Relaxed crystal structures

Ag5S3 (P-43m), relaxed in r2SCAN+rVV10:
{"group": "P-43m", "cell": {"a": 5.354}, "sites": [["Ag", "1a", 0, 0, 0], ["Ag", "4e", 0.3152, 0.3152, 0.3152], ["S", "3d", 0.5, 0, 0]]}

Ag5S3 (P21/c), relaxed in r2SCAN+rVV10:
{"group": "P2_1/c", "cell": {"a": 4.27, "b": 7.175, "c": 21.082, "beta": 107.31}, "sites": [["Ag", "4e", 0.5754, 0.173, 0.2705], ["Ag", "4e", 0.0005, 0.498, 0.3224], ["Ag", "4e", 0.5669, 0.8772, 0.3644], ["Ag", "4e", 0.9483, 0.2081, 0.4163], ["Ag", "4e", 1.1996, 0.6139, 0.4716], ["S", "4e", 0.8961, 0.8792, 0.2837], ["S", "4e", 0.6229, 0.4894, 0.4006], ["S", "4e", 0.3295, 0.9545, 0.455]]}

Ag5S3 (Cmcm), relaxed in r2SCAN+rVV10:
{"group": "Cmcm", "cell": {"a": 4.768, "b": 6.705, "c": 59.271}, "sites": [["Ag", "4c", 0, 0.7895, 0.25], ["Ag", "8f", 0, 0.4224, 0.2193], ["Ag", "8f", 0, 1.0529, 0.1892], ["Ag", "8f", 0, 0.4148, 0.1582], ["Ag", "8f", 0, 0.7685, 0.1257], ["Ag", "8f", 0, 0.3844, 0.0965], ["Ag", "8f", 0, 0.9998, 0.0706], ["Ag", "8f", 0, 0.3386, 0.0327], ["S", "4c", 0, 0.1829, 0.25], ["S", "8f", 0, 0.66, 0.1884], ["S", "8f", 0, 0.1627, 0.1287], ["S", "8f", 0, 0.6014, 0.0639], ["S", "8f", 0, -0.0064, 0.0173]]}

Ag2S (Cmcm), no spin, relaxed in r2SCAN+rVV10:
{"group": "Cmcm", "cell": {"a": 4.79, "b": 6.893, "c": 7.034}, "sites": [["Ag", "4a", 0, 0, 0], ["Ag", "4c", 0, 0.3687, 0.25], ["S", "4c", 0, 0.7569, 0.25]]}

Ag5S3 (C2), relaxed in r2SCAN+rVV10:
{"group": "C2", "cell": {"a": 6.854, "b": 4.785, "c": 87.093, "beta": 92.69}, "sites": [["Ag", "4c", 0.7815, 0.0352, 0.0517], ["Ag", "4c", 0.1438, 0.0058, 0.0744], ["Ag", "4c", 0.4119, 0.0012, 0.1127], ["Ag", "4c", 0.165, 0.0008, 0.1542], ["Ag", "4c", 0.4502, 0.0007, 0.1947], ["Ag", "4c", 0.2101, 0.0007, 0.2354], ["Ag", "4c", 0.4976, 0.0006, 0.2761], ["Ag", "4c", 0.2582, 0.0005, 0.3168], ["Ag", "4c", 0.5461, 0.0004, 0.3575], ["Ag", "4c", 0.307, 0.0002, 0.3982], ["Ag", "4c", 0.595, 0.0001, 0.4389], ["Ag", "4c", 0.356, 0, 0.4796], ["Ag", "4c", 0.7767, 0.0024, 0.0928], ["Ag", "4c", 0.7869, 0.001, 0.1337], ["Ag", "4c", 0.8073, 0.0007, 0.1744], ["Ag", "4c", 0.8299, 0.0007, 0.2151], ["Ag", "4c", 0.8539, 0.0007, 0.2558], ["Ag", "4c", 0.8778, 0.0006, 0.2965], ["Ag", "4c", 0.9022, 0.0004, 0.3372], ["Ag", "4c", 0.9265, 0.0003, 0.3779], ["Ag", "4c", 0.951, 0.0001, 0.4186], ["Ag", "4c", 0.9755, 0, 0.4593], ["Ag", "2b", 0, 0, 0.5], ["S", "2a", 0, 0.0882, 0], ["S", "4c", 0.9215, -0.1856, 0.0172], ["S", "4c", 0.0687, -0.0566, 0.0368], ["S", "4c", 0.534, 0.0029, 0.0717], ["S", "4c", 0.023, 0.001, 0.1137], ["S", "4c", 0.5539, 0.0008, 0.1539], ["S", "4c", 0.0611, 0.0007, 0.1948], ["S", "4c", 0.5992, 0.0007, 0.2354], ["S", "4c", 0.1084, 0.0006, 0.2761], ["S", "4c", 0.6474, 0.0005, 0.3168], ["S", "4c", 0.1569, 0.0004, 0.3575], ["S", "4c", 0.6962, 0.0002, 0.3983], ["S", "4c", 0.2059, 0.0001, 0.4389], ["S", "4c", 0.7452, 0, 0.4797]]}

Ag5S3 (P-1), relaxed in r2SCAN+rVV10:
{"group": "P-1", "cell": {"a": 4.252, "b": 10.793, "c": 7.515, "alpha": 78.64, "beta": 82.73, "gamma": 67.44}, "sites": [["Ag", "2i", 0.0601, 0.2831, 0.0452], ["Ag", "2i", -0.0159, 0.3561, 0.5296], ["Ag", "2i", 0.5012, 0.0698, 0.3062], ["Ag", "2i", 0.4198, 0.4321, 0.2108], ["Ag", "2i", 0.408, 0.8192, 0.3087], ["S", "2i", 0.8765, 0.2038, 0.3588], ["S", "2i", 0.8017, 0.5798, 0.2266], ["S", "2i", 0.9371, 0.9272, 0.0978]]}

Ag5S3 (C2), relaxed in r2SCAN+rVV10:
{"group": "C2", "cell": {"a": 4.761, "b": 6.787, "c": 88.355, "beta": 89.27}, "sites": [["Ag", "4c", 0.0509, 0.953, 0.0245], ["Ag", "4c", 0.0795, 0.3197, 0.0716], ["Ag", "4c", 0.0973, 0.6612, 0.0962], ["Ag", "4c", 0.0899, 0.8955, 0.133], ["Ag", "4c", 0.0805, 0.6182, 0.175], ["Ag", "4c", 0.0713, 0.8776, 0.2153], ["Ag", "4c", 0.0617, 0.614, 0.256], ["Ag", "4c", 0.0518, 0.8769, 0.2967], ["Ag", "4c", 0.0418, 0.6144, 0.3373], ["Ag", "4c", 0.0315, 0.8775, 0.378], ["Ag", "4c", 0.0211, 0.6149, 0.4187], ["Ag", "4c", 0.0106, 0.8778, 0.4593], ["Ag", "2b", 0, 0.615, 0.5], ["Ag", "4c", 0.0941, 0.2782, 0.1135], ["Ag", "4c", 0.0851, 0.2536, 0.1544], ["Ag", "4c", 0.076, 0.2473, 0.195], ["Ag", "4c", 0.0665, 0.2455, 0.2357], ["Ag", "4c", 0.0568, 0.2454, 0.2763], ["Ag", "4c", 0.0468, 0.2456, 0.317], ["Ag", "4c", 0.0367, 0.246, 0.3577], ["Ag", "4c", 0.0263, 0.2462, 0.3983], ["Ag", "4c", 0.0158, 0.2463, 0.439], ["Ag", "4c", 0.0053, 0.2464, 0.4797], ["S", "4c", -0.0047, 0.2819, 0.0114], ["S", "4c", 0.094, 0.6237, 0.0375], ["S", "4c", 0.0849, 0.6566, 0.0603], ["S", "4c", 0.0989, 0.0561, 0.0921], ["S", "4c", 0.0894, 0.5042, 0.1347], ["S", "4c", 0.0806, 1.0086, 0.1745], ["S", "4c", 0.0712, 0.487, 0.2154], ["S", "4c", 0.0617, 1.0045, 0.256], ["S", "4c", 0.0518, 0.4864, 0.2967], ["S", "4c", 0.0417, 1.0049, 0.3373], ["S", "4c", 0.0315, 0.4869, 0.378], ["S", "4c", 0.0211, 1.0054, 0.4187], ["S", "4c", 0.0106, 0.4872, 0.4593], ["S", "2b", 0, 1.0055, 0.5]]}

Ag5S3 (P21/m), relaxed in r2SCAN+rVV10:
{"group": "P2_1/m", "cell": {"a": 4.207, "b": 21.871, "c": 8.237, "beta": 111.29}, "sites": [["Ag", "2a", 0, 0, 0], ["Ag", "2c", 0, 0, 0.5], ["Ag", "4f", 0.6237, 0.0828, 0.1895], ["Ag", "4f", 0.6087, 0.0667, 0.6898], ["Ag", "4f", 0.873, 0.1656, 0.9507], ["Ag", "4f", 0.1998, 0.1731, 0.5482], ["S", "4f", 0.2128, 0.0845, 0.8855], ["S", "4f", 0.2298, 0.0864, 0.3785], ["S", "2e", 0.5173, 0.25, 0.977], ["S", "2e", 0.108, 0.25, 0.7285]]}

Ag5S3 (P21/m), no spin, relaxed in r2SCAN+rVV10:
{"group": "P2_1/m", "cell": {"a": 4.207, "b": 21.875, "c": 7.77, "beta": 99}, "sites": [["Ag", "2a", 0, 0, 0], ["Ag", "2d", 0.5, 0, 0.5], ["Ag", "4f", 0.0665, 0.0826, 0.6897], ["Ag", "4f", 0.1513, 0.6732, 0.9517], ["Ag", "4f", 0.4189, 0.5667, 0.8103], ["Ag", "4f", 0.4214, 0.6656, 0.5492], ["S", "2e", 0.1214, 0.25, 0.2288], ["S", "2e", 0.9607, 0.25, 0.4773], ["S", "4f", 0.1731, 0.0846, 0.3855], ["S", "4f", 0.3508, 0.5865, 0.1214]]}

Ag5S3 (Amm2), relaxed in r2SCAN+rVV10:
{"group": "Amm2", "cell": {"a": 29.64, "b": 4.771, "c": 6.693}, "sites": [["Ag", "2a", 0, 0, 0], ["Ag", "4c", 0.0614, 0, 0.3666], ["Ag", "4c", 0.1216, 0, 0.7356], ["Ag", "4c", 0.1837, 0, 0.3744], ["Ag", "4c", 0.2489, 0, 0.0216], ["Ag", "4c", 0.3072, 0, 0.4048], ["Ag", "4c", 0.3586, 0, 0.7883], ["Ag", "4c", 0.4348, 0, 0.4487], ["S", "2a", 0, 0, 0.6061], ["S", "4c", 0.1232, 0, 0.1289], ["S", "4c", 0.2427, 0, 0.6266], ["S", "4c", 0.3722, 0, 0.1872], ["S", "4c", 0.4654, 0, 0.7963]]}

Ag5S3 (P21/m), relaxed in r2SCAN+rVV10:
{"group": "P2_1/m", "cell": {"a": 4.144, "b": 6.972, "c": 10.776, "beta": 91.47}, "sites": [["Ag", "2a", 0, 0, 0], ["Ag", "4f", 0.7803, 0.0016, 0.381], ["Ag", "2e", 0.5721, 0.25, 0.1355], ["Ag", "2e", 0.8579, 0.25, 0.7698], ["S", "2e", 0.3434, 0.25, 0.9146], ["S", "2e", 0.0637, 0.25, 0.2696], ["S", "2e", 0.5995, 0.25, 0.5633]]}

Ag5S3 (P1), relaxed in r2SCAN+rVV10:
{"group": "P1", "cell": {"a": 4.228, "b": 4.2, "c": 18.815, "alpha": 98.27, "beta": 97.52, "gamma": 70.84}, "sites": [["Ag", "1a", 0.69, 0.63, 0.025], ["Ag", "1a", 0.3682, 0.351, 0.1275], ["Ag", "1a", 0.0413, 0.0601, 0.2254], ["Ag", "1a", 0.443, 0.4775, 0.314], ["Ag", "1a", 0.8387, 0.8857, 0.41], ["Ag", "1a", 0.5102, 0.566, 0.4999], ["Ag", "1a", 0.2025, 0.2674, 0.5993], ["Ag", "1a", 0.611, 0.6875, 0.6862], ["Ag", "1a", 1.0081, 1.1043, 0.7745], ["Ag", "1a", 0.6486, 0.8297, 0.8751], ["S", "1a", 0.1263, -0.0341, 0.0462], ["S", "1a", 1.0009, 1.1571, 0.9408], ["S", "1a", 0.6458, 0.6677, 0.2181], ["S", "1a", 0.2269, 0.2718, 0.4051], ["S", "1a", 0.8071, 0.8721, 0.5886], ["S", "1a", 0.4046, 0.4912, 0.7798]]}

Ag5S3 (Amm2), relaxed in r2SCAN+rVV10:
{"group": "Amm2", "cell": {"a": 89.096, "b": 4.743, "c": 6.754}, "sites": [["Ag", "4c", 0.021, 0, 0.3336], ["Ag", "4c", 0.0443, 0, 0.8141], ["Ag", "4c", 0.0673, 0, 0.4656], ["Ag", "4c", 0.1118, 0, 0.449], ["Ag", "4c", 0.1372, 0, 0.798], ["Ag", "4c", 0.1738, 0, 0.0286], ["Ag", "4c", 0.2158, 0, 0.7504], ["Ag", "4c", 0.256, 0, 0.0072], ["Ag", "4c", 0.2968, 0, 0.7436], ["Ag", "4c", 0.3374, 0, 0.0044], ["Ag", "4c", 0.378, 0, 0.7424], ["Ag", "4c", 0.4187, 0, 0.0038], ["Ag", "4c", 0.4594, 0, 0.7421], ["Ag", "2b", 0.5, 0, 0.0036], ["Ag", "4c", 0.1542, 0, 0.4137], ["Ag", "4c", 0.1952, 0, 0.3859], ["Ag", "4c", 0.2358, 0, 0.3783], ["Ag", "4c", 0.2764, 0, 0.3751], ["Ag", "4c", 0.3171, 0, 0.374], ["Ag", "4c", 0.3577, 0, 0.3733], ["Ag", "4c", 0.3984, 0, 0.3731], ["Ag", "4c", 0.439, 0, 0.3729], ["Ag", "4c", 0.4797, 0, 0.3728], ["S", "4c", 0.0117, 0, 0.6848], ["S", "4c", 0.0475, 0, 0.2005], ["S", "4c", 0.0787, 0, 0.8021], ["S", "4c", 0.1016, 0, 0.794], ["S", "4c", 0.1328, 0, 0.193], ["S", "4c", 0.1756, 0, 0.6365], ["S", "4c", 0.2152, 0, 0.1413], ["S", "4c", 0.2562, 0, 0.6161], ["S", "4c", 0.2967, 0, 0.1347], ["S", "4c", 0.3374, 0, 0.6134], ["S", "4c", 0.378, 0, 0.1334], ["S", "4c", 0.4187, 0, 0.6128], ["S", "4c", 0.4593, 0, 0.1331], ["S", "2b", 0.5, 0, 0.6126]]}

Ag5S3 (P-1), relaxed in r2SCAN+rVV10:
{"group": "P-1", "cell": {"a": 4.258, "b": 7.122, "c": 11.02, "alpha": 103.01, "beta": 105.57, "gamma": 88.94}, "sites": [["Ag", "1a", 0, 0, 0], ["Ag", "1c", 0, 0.5, 0], ["Ag", "2i", 0.5308, 0.3154, 0.1481], ["Ag", "2i", 0.0391, 0.8143, 0.2263], ["Ag", "2i", 0.4434, 0.1598, 0.3541], ["Ag", "2i", 0.7071, 0.5765, 0.4341], ["S", "2i", 0.3969, 0.7754, 0.0773], ["S", "2i", 0.1349, 0.428, 0.2968], ["S", "2i", 0.8259, 0.924, 0.4157]]}

Ag5S3 (P21), relaxed in r2SCAN+rVV10:
{"group": "P2_1", "cell": {"a": 7.18, "b": 4.754, "c": 37.633, "beta": 95.86}, "sites": [["Ag", "2a", 0.0245, 0.2499, 0.0459], ["Ag", "2a", 0.5246, 0.2499, 0.0459], ["Ag", "2a", 0.0732, 0.7499, 0.1378], ["Ag", "2a", 0.5743, 0.7499, 0.1378], ["Ag", "2a", 0.1221, 0.2496, 0.2298], ["Ag", "2a", 0.624, 0.2494, 0.2298], ["Ag", "2a", 0.1766, 0.7483, 0.3207], ["Ag", "2a", 0.6686, 0.7471, 0.3211], ["Ag", "2a", 0.2284, 0.2456, 0.4128], ["Ag", "2a", 0.7047, 0.2191, 0.4135], ["Ag", "2a", 0.287, 0.75, 0.0692], ["Ag", "2a", 0.3361, 0.2498, 0.1609], ["Ag", "2a", 0.386, 0.75, 0.2523], ["Ag", "2a", 0.4343, 0.2458, 0.3443], ["Ag", "2a", 0.4855, 0.7058, 0.439], ["Ag", "2a", 0.7621, 0.7499, 0.0227], ["Ag", "2a", 0.8113, 0.2499, 0.1146], ["Ag", "2a", 0.8608, 0.75, 0.2072], ["Ag", "2a", 0.9103, 0.2482, 0.3014], ["Ag", "2a", 0.9744, 0.7654, 0.3914], ["S", "2a", 0.2979, 0.25, 0.0896], ["S", "2a", 0.3471, 0.7498, 0.1813], ["S", "2a", 0.3962, 0.2501, 0.273], ["S", "2a", 0.445, 0.7459, 0.365], ["S", "2a", 0.4878, 0.2018, 0.4579], ["S", "2a", 0.7512, 0.2499, 0.0022], ["S", "2a", 0.8004, 0.7499, 0.0941], ["S", "2a", 0.8498, 0.2501, 0.1861], ["S", "2a", 0.8992, 0.7496, 0.2787], ["S", "2a", 0.9425, 0.2699, 0.3734], ["S", "2a", 0.0769, 0.8225, 0.4733], ["S", "2a", 0.1597, 1.1792, 0.512]]}

Ag5S3 (I4/m), relaxed in r2SCAN+rVV10:
{"group": "I4/m", "cell": {"a": 9.386, "c": 7.118}, "sites": [["Ag", "4c", 0, 0.5, 0], ["Ag", "16i", 0.0519, 0.2635, 0.2475], ["S", "4e", 0, 0, 0.3538], ["S", "8h", 0.147, 0.7216, 0]]}

Ag5S3 (I4/m), no spin, relaxed in r2SCAN+rVV10:
{"group": "I4/m", "cell": {"a": 9.876, "c": 6.554}, "sites": [["Ag", "4d", 0, 0.5, 0.25], ["Ag", "16i", 0.106, 0.2268, 0.2213], ["S", "4e", 0, 0, 0.3393], ["S", "8h", 0.1111, 0.6876, 0]]}
